Relaxed structures from a DFT study of interstitial H in amorphous Ga-Zn oxide (Ga:Zn = 5:1)

They can include metastable forms and reference structures, such as a clean host or a free molecule. Learned potentials proposed many of the starting structures, and made any amorphous part.

A periodic cell (Ga60HO102Zn12, charge -1), relaxed in HSE06:
175
Lattice="12.7669 0 0 0 12.7669 0 0 0 12.7669" pbc="T T T"
O 11.037 3.939 0.116
O 5.515 11.542 0.104
O 7.781 0.461 0.215
Ga 3.711 7.062 0.163
O 12.221 12.118 0.187
O 11.995 9.167 0.33
Ga 5.908 9.789 0.386
Ga 11.793 1.092 0.512
O 0.47 2.211 0.514
Ga 7.2 2.223 0.586
Ga 1.195 8.941 0.602
O 2.657 0.222 0.733
Zn 10.923 10.813 0.84
Ga 1.248 11.756 0.772
O 5.872 4.009 0.998
O 10.518 6.525 0.983
O 4.623 8.599 1.015
O 2.832 3.026 1.102
O 7.589 9.752 1.198
Zn 4.399 12.537 1.348
O 8.039 6.061 1.352
Zn 8.281 11.776 1.427
O 3.04 6.066 1.559
Ga 1.734 1.59 1.711
O 0.553 7.513 1.731
Ga 4.493 3.054 1.802
Ga 1.126 5.733 1.776
Ga 11.476 7.937 1.76
Ga 11.236 3.585 1.894
O 1.645 10.226 1.932
O 11.003 1.763 2.114
O 5.114 1.385 2.23
Ga 6.621 5.281 2.196
O 0.695 0.052 2.284
O 10.162 9.312 2.257
O 7.813 2.158 2.371
O 12.735 4.325 2.561
Ga 9.624 6.117 2.636
O 10.062 11.904 2.627
Ga 8.169 8.855 2.733
Ga 4.861 8.222 2.821
O 9.83 4.302 2.875
O 5.314 6.446 2.871
O 4.361 11.307 2.992
O 7.114 12.127 3.011
Ga 6.623 1.091 3.279
Ga 3.641 5.628 3.345
O 11.237 6.996 3.387
O 6.318 9.128 3.405
Ga 2.758 10.463 3.377
Ga 10.442 0.716 3.541
O 4.291 3.886 3.473
O 1.584 2.082 3.62
O 1.763 5.455 3.619
O 8.499 7.229 3.617
O 7.014 4.293 3.692
Ga 8.596 3.275 3.842
O 3.42 8.776 3.839
Ga 10.276 10.471 3.836
Ga 5.991 10.902 3.753
Ga 0.943 0.355 4.03
Ga 0.757 3.7 4.169
O 8.68 9.616 4.455
O 11.967 0.422 4.608
O 9.18 1.578 4.581
O 1.923 11.664 4.643
O 11.78 9.773 4.715
Ga 5.58 3.574 4.77
Ga 11.864 7.898 4.824
O 6.207 1.787 4.942
O 11.939 3.106 5.153
O 3.644 6.296 5.17
Ga 8.753 7.916 5.416
O 9.022 4.103 5.533
Ga 1.815 6.082 5.455
O 6.559 11.089 5.5
O 10.03 11.528 5.461
O 0.576 7.358 5.669
O 1.548 4.283 5.826
Zn 3.724 8.39 5.784
O 10.473 7.542 6.019
Ga 8.391 10.92 6.118
Ga 12.075 1.433 6.181
Ga 10.634 3.794 6.234
O 3.803 10.372 6.176
O 4.078 2.593 6.328
O 6.043 4.428 6.272
Ga 11.687 10.889 6.329
O 7.555 6.99 6.396
Ga 2.205 11.194 6.445
Zn 8.637 1.28 6.527
O 1.116 1.593 6.661
Zn 7.807 5.071 6.694
Zn 4.968 5.879 6.662
Ga 5.582 1.688 6.81
O 0.748 10.139 6.838
Ga 5.338 11.072 6.845
Ga 2.373 2.958 6.858
O 5.077 7.805 7.075
O 8.407 9.3 7.075
O 12.167 12.514 7.143
O 10.511 2.021 7.193
O 2.541 7.775 7.279
O 8.169 12.265 7.406
O 5.111 0.003 7.503
O 11.066 5.006 7.496
O 7.19 2.095 7.577
Ga 11.028 6.833 7.64
Ga 6.777 8.304 7.581
Ga 0.936 8.516 7.729
O 2.462 12.396 7.814
O 10.938 10.261 7.898
O 6.026 10.071 8.213
Ga 0.809 0.311 8.255
O 12.495 7.418 8.41
O 2.238 3.627 8.562
O 8.413 4.863 8.599
O 4.477 5.645 8.556
Ga 3.707 7.346 8.643
Ga 9.569 9.31 8.716
O 9.73 7.449 8.867
Ga 3.988 12.613 9.03
Ga 10.781 1.497 9.062
O 12.598 1.63 9.105
Zn 7.516 3.174 9.144
Ga 7.573 11.878 9.101
O 7.016 7.526 9.224
Zn 10.486 4.496 9.28
Ga 11.559 11.17 9.443
Ga 3.279 4.742 9.592
O 1.387 8.966 9.621
O 0.528 11.716 9.63
Zn 0.749 3.202 9.69
Ga 8.407 6.356 9.656
O 8.402 10.338 9.701
O 3.785 1.404 9.809
O 2.381 6.349 9.781
O 10.445 12.607 9.797
O 9.681 2.757 9.853
Ga 5.182 10.084 9.937
O 3.513 11.006 9.873
O 4.482 8.356 9.968
O 5.858 11.878 10.052
O 12.179 4.387 10.228
O 6.023 3.597 10.252
O 10.944 9.702 10.311
O 7.897 0.38 10.44
Ga 1.791 10.574 10.387
Ga 1.236 7.413 10.63
Ga 5.986 7.476 10.801
Ga 4.689 2.511 10.875
H 1.42 2.51 11.088
O 9.89 5.359 11.138
O 3.46 3.902 11.251
O 7.489 6.282 11.317
O 12.335 7.039 11.346
O 6.358 9.283 11.418
Ga 9.394 0.049 11.465
Ga 11.175 8.437 11.541
Zn 8.446 9.745 11.575
Ga 6.403 0.01 11.694
Ga 9.752 3.237 11.72
Zn 6.36 4.696 11.827
Ga 11.951 5.227 11.825
O 5.021 6.365 11.921
O 9.41 8.111 11.894
O 10.389 1.449 12.117
O 5.6 1.622 12.236
O 2.199 7.847 12.231
O 1.56 10.467 12.186
O 8.061 3.448 12.332
Ga 1.809 3.464 12.329
Ga 9.008 6.385 12.511
O 9.395 11.248 12.455
O 0.893 5.042 12.744

A periodic cell (Ga60HO102Zn12, charge -1), relaxed in r2SCAN:
175
Lattice="12.7669 0 0 0 12.7669 0 0 0 12.7669" pbc="T T T"
O 10.923 3.925 0.141
O 0.733 5.167 0.141
Ga 3.661 7.037 0.147
O 5.408 11.522 0.054
O 12.211 12.119 0.157
O 11.979 9.186 0.294
O 7.538 0.498 0.358
O 0.527 2.164 0.377
Ga 5.859 9.798 0.39
Ga 11.771 1.072 0.6
Ga 1.187 8.951 0.563
Ga 7.096 2.274 0.664
Ga 1.246 11.766 0.739
O 2.671 0.236 0.775
Zn 10.909 10.829 0.855
O 5.856 3.97 1.045
O 10.533 6.534 0.968
O 4.591 8.565 0.985
O 2.802 3.076 1.249
O 7.543 9.764 1.193
O 8.052 6.009 1.378
Zn 8.273 11.821 1.434
Zn 4.431 12.55 1.373
O 2.997 6.053 1.57
Ga 1.739 1.577 1.748
Ga 11.45 8.011 1.744
O 0.543 7.619 1.795
Ga 4.48 3.05 1.933
Ga 11.191 3.635 1.938
Ga 1.065 5.844 1.916
O 1.633 10.262 1.901
O 5.21 1.397 2.21
O 11.079 1.809 2.2
O 10.132 9.382 2.227
O 0.619 0.1 2.254
Ga 6.635 5.254 2.266
O 7.874 2.239 2.4
O 12.747 4.308 2.586
O 10.06 11.973 2.641
Ga 9.621 6.167 2.652
Ga 8.138 8.894 2.742
O 5.306 6.434 2.847
Ga 4.845 8.212 2.798
O 9.828 4.357 2.951
O 4.356 11.318 2.997
O 7.146 12.117 3.054
Ga 6.735 1.104 3.303
Ga 3.623 5.636 3.362
O 11.203 7.1 3.368
O 6.283 9.128 3.421
Ga 2.743 10.463 3.352
Ga 10.415 0.763 3.625
O 4.274 3.895 3.575
O 8.477 7.265 3.634
O 1.582 2.068 3.653
O 1.742 5.529 3.694
O 6.978 4.303 3.805
O 3.38 8.756 3.791
Ga 10.256 10.527 3.845
Ga 5.983 10.912 3.777
Ga 8.596 3.306 3.942
Ga 0.873 0.352 4.032
Ga 0.74 3.7 4.223
O 8.655 9.671 4.443
O 9.112 1.58 4.642
O 1.886 11.658 4.606
O 11.936 0.393 4.684
O 11.772 9.821 4.698
Ga 11.858 7.932 4.843
O 6.214 1.764 4.946
Ga 5.53 3.558 4.932
H 11.674 5.575 5.071
O 11.959 3.033 5.171
O 3.714 6.301 5.167
Ga 8.754 8.006 5.441
O 6.533 11.092 5.532
O 10.014 11.561 5.493
O 9.13 4.094 5.591
Ga 1.863 6.14 5.568
O 0.635 7.491 5.656
Zn 3.725 8.366 5.727
Ga 10.921 4.445 5.81
O 1.565 4.318 5.864
O 10.478 7.662 6.083
O 3.756 10.313 6.135
Ga 8.37 11.02 6.165
Ga 12.014 1.466 6.268
O 4.136 2.595 6.259
Ga 11.686 10.92 6.33
O 6.133 4.438 6.425
O 7.564 7.02 6.402
Ga 2.158 11.162 6.405
Zn 5.16 6.03 6.571
Ga 5.564 1.503 6.732
O 1.109 1.644 6.736
Zn 7.994 5.133 6.7
Zn 8.677 1.496 6.777
Ga 2.417 2.961 6.824
O 0.737 10.087 6.832
Ga 5.292 10.957 6.855
O 5.108 7.923 7.049
O 8.4 9.36 7.089
O 2.55 7.583 7.222
O 12.253 12.49 7.203
O 10.532 1.847 7.367
O 8.125 12.355 7.452
O 5.066 12.672 7.487
O 10.847 5.057 7.586
Ga 6.816 8.332 7.638
Ga 0.94 8.419 7.615
O 6.987 2.112 7.688
Ga 10.998 6.878 7.708
O 2.488 12.346 7.749
O 10.944 10.241 7.892
Ga 0.907 0.338 8.294
O 6.057 10.09 8.268
O 12.579 7.275 8.397
O 2.453 3.643 8.519
O 4.638 5.699 8.478
Zn 6.481 3.758 8.604
Ga 3.727 7.316 8.633
O 8.063 4.863 8.654
Ga 9.546 9.355 8.754
O 9.716 7.49 8.915
Ga 3.966 12.509 9.021
Ga 10.957 1.475 9.141
Ga 7.522 11.918 9.127
O 0.034 1.626 9.303
Zn 10.748 4.386 9.334
O 7.074 7.565 9.285
Ga 11.639 11.136 9.402
O 1.453 8.858 9.543
Ga 3.539 4.692 9.595
O 0.6 11.655 9.618
Zn 0.994 3.254 9.675
Ga 8.444 6.3 9.699
O 8.386 10.387 9.746
O 3.401 1.204 9.83
O 2.516 6.251 9.83
O 3.519 10.886 9.824
O 10.567 12.582 9.863
O 9.974 2.762 9.989
O 4.495 8.317 9.966
Ga 5.203 10.057 9.977
O 5.789 11.938 10.047
O 5.198 3.756 10.205
O 10.931 9.721 10.314
O 12.422 4.365 10.381
Ga 1.808 10.464 10.35
O 7.913 0.321 10.542
Ga 1.23 7.302 10.547
Ga 5.973 7.423 10.806
Ga 4.204 2.311 10.965
O 9.906 5.436 11.076
O 2.72 3.523 11.177
O 12.312 7.042 11.298
O 7.433 6.203 11.356
O 6.338 9.258 11.433
Ga 9.485 12.727 11.409
Ga 11.145 8.432 11.521
Zn 8.396 9.75 11.614
Ga 6.353 0.046 11.713
Ga 9.663 3.107 11.771
Zn 6.259 4.614 11.795
Ga 11.843 5.274 11.875
O 4.925 6.264 11.871
O 9.371 8.119 11.911
O 5.426 1.641 12.138
O 7.905 3.389 12.207
O 2.151 7.805 12.196
O 1.577 10.457 12.159
O 10.261 1.363 12.313
Ga 8.98 6.382 12.518
O 9.342 11.256 12.513
Ga 1.623 3.609 12.639

A periodic cell (Ga60HO102Zn12, charge -1), relaxed in HSE06:
175
Lattice="12.7669 0 0 0 12.7669 0 0 0 12.7669" pbc="T T T"
O 10.936 3.925 0.142
O 0.744 5.15 0.146
O 5.425 11.526 0.061
Ga 3.688 7.054 0.165
O 12.211 12.124 0.172
O 7.542 0.506 0.346
O 11.982 9.177 0.299
O 0.534 2.154 0.378
Ga 5.877 9.802 0.39
Ga 11.77 1.079 0.588
Ga 1.185 8.954 0.58
Ga 7.109 2.28 0.655
Ga 1.244 11.763 0.748
O 2.668 0.226 0.787
Zn 10.908 10.826 0.854
O 5.858 3.974 1.042
O 10.527 6.543 0.977
O 4.617 8.572 0.998
O 2.806 3.062 1.25
O 7.555 9.768 1.194
O 8.051 5.999 1.368
Zn 8.27 11.833 1.438
Zn 4.431 12.543 1.38
O 3.012 6.059 1.567
Ga 1.737 1.565 1.75
O 0.54 7.609 1.793
Ga 11.45 8.009 1.752
Ga 4.484 3.052 1.925
Ga 11.191 3.634 1.937
Ga 1.075 5.84 1.904
O 1.642 10.259 1.909
O 5.209 1.403 2.199
O 11.077 1.807 2.189
O 10.146 9.39 2.237
O 0.622 0.091 2.257
Ga 6.637 5.255 2.262
O 7.866 2.244 2.394
O 12.744 4.298 2.589
Ga 9.621 6.168 2.646
Ga 8.152 8.907 2.739
O 10.052 11.974 2.659
Ga 4.863 8.219 2.809
O 9.828 4.359 2.94
O 5.312 6.439 2.854
O 4.358 11.323 3.011
O 7.133 12.13 3.052
Ga 6.726 1.115 3.293
Ga 3.63 5.64 3.356
O 11.2 7.108 3.376
O 6.296 9.146 3.409
Ga 2.751 10.463 3.36
Ga 10.413 0.771 3.617
O 1.573 2.047 3.65
O 4.288 3.904 3.561
O 8.483 7.274 3.614
O 1.751 5.513 3.66
O 6.982 4.297 3.794
O 3.399 8.764 3.794
Ga 5.988 10.92 3.78
Ga 8.603 3.313 3.937
Ga 10.26 10.531 3.858
Ga 0.863 0.333 4.03
Ga 0.719 3.663 4.213
O 8.663 9.665 4.443
O 9.112 1.592 4.63
O 1.878 11.648 4.61
O 11.929 0.405 4.676
O 11.767 9.817 4.715
O 6.193 1.762 4.934
Ga 5.534 3.556 4.918
Ga 11.867 7.93 4.85
H 11.694 5.574 5.074
O 11.947 3.028 5.181
O 3.672 6.304 5.167
Ga 8.761 8.001 5.423
Ga 1.824 6.11 5.5
O 6.538 11.09 5.533
O 10.011 11.545 5.51
O 9.135 4.117 5.575
O 0.65 7.481 5.645
Zn 3.703 8.373 5.745
O 1.556 4.298 5.829
Ga 10.921 4.449 5.814
O 10.478 7.659 6.075
O 3.757 10.33 6.128
Ga 8.368 11.015 6.179
Ga 12.008 1.458 6.268
O 4.121 2.593 6.255
Ga 11.678 10.905 6.348
O 6.112 4.45 6.401
O 7.585 7.029 6.394
Ga 2.152 11.153 6.407
Zn 5.111 6.023 6.568
Ga 5.542 1.502 6.72
O 1.098 1.645 6.745
Zn 7.97 5.134 6.68
Zn 8.672 1.481 6.787
Ga 2.404 2.958 6.817
O 0.732 10.082 6.841
Ga 5.292 10.961 6.85
O 5.122 7.918 7.025
O 8.397 9.361 7.096
O 12.259 12.482 7.181
O 2.564 7.661 7.265
O 10.53 1.821 7.374
O 8.109 12.347 7.46
O 5.05 12.672 7.478
O 10.851 5.06 7.586
Ga 6.816 8.327 7.624
O 6.968 2.114 7.665
Ga 10.989 6.879 7.698
Ga 0.945 8.435 7.658
O 2.472 12.334 7.755
O 10.936 10.251 7.915
Ga 0.89 0.321 8.288
O 6.045 10.087 8.261
O 12.559 7.293 8.381
O 2.439 3.653 8.507
O 4.611 5.708 8.468
Zn 6.489 3.743 8.609
O 8.048 4.868 8.64
Ga 3.728 7.328 8.647
Ga 9.539 9.348 8.752
O 9.707 7.484 8.91
Ga 3.954 12.505 9.013
Ga 10.955 1.468 9.147
Ga 7.521 11.906 9.135
O 0.03 1.607 9.303
Zn 10.777 4.389 9.337
O 7.064 7.566 9.275
Ga 11.624 11.127 9.433
Ga 3.525 4.695 9.578
O 1.425 8.862 9.588
O 0.586 11.643 9.619
Zn 1.005 3.221 9.684
Ga 8.427 6.303 9.678
O 8.387 10.379 9.746
O 3.421 1.207 9.818
O 3.515 10.892 9.836
O 2.527 6.259 9.856
O 10.566 12.582 9.881
O 9.989 2.768 9.986
O 4.504 8.325 9.97
Ga 5.203 10.063 9.972
O 5.79 11.931 10.046
O 5.184 3.771 10.199
O 10.924 9.705 10.327
O 12.44 4.353 10.386
Ga 1.804 10.473 10.366
O 7.907 0.311 10.542
Ga 1.259 7.308 10.595
Ga 5.985 7.441 10.809
Ga 4.209 2.317 10.952
O 9.921 5.423 11.089
O 2.71 3.504 11.171
O 7.447 6.208 11.339
O 12.33 7.032 11.311
O 6.342 9.265 11.433
Ga 9.474 12.741 11.42
Ga 11.157 8.415 11.527
Zn 8.42 9.749 11.614
Ga 6.349 0.051 11.71
Ga 9.672 3.129 11.761
Zn 6.263 4.628 11.795
Ga 11.858 5.261 11.871
O 4.951 6.294 11.887
O 9.384 8.111 11.914
O 5.433 1.649 12.118
O 7.912 3.393 12.202
O 2.169 7.817 12.227
O 1.569 10.459 12.171
O 10.264 1.378 12.303
Ga 8.987 6.378 12.512
O 9.346 11.268 12.516
Ga 1.633 3.595 12.644
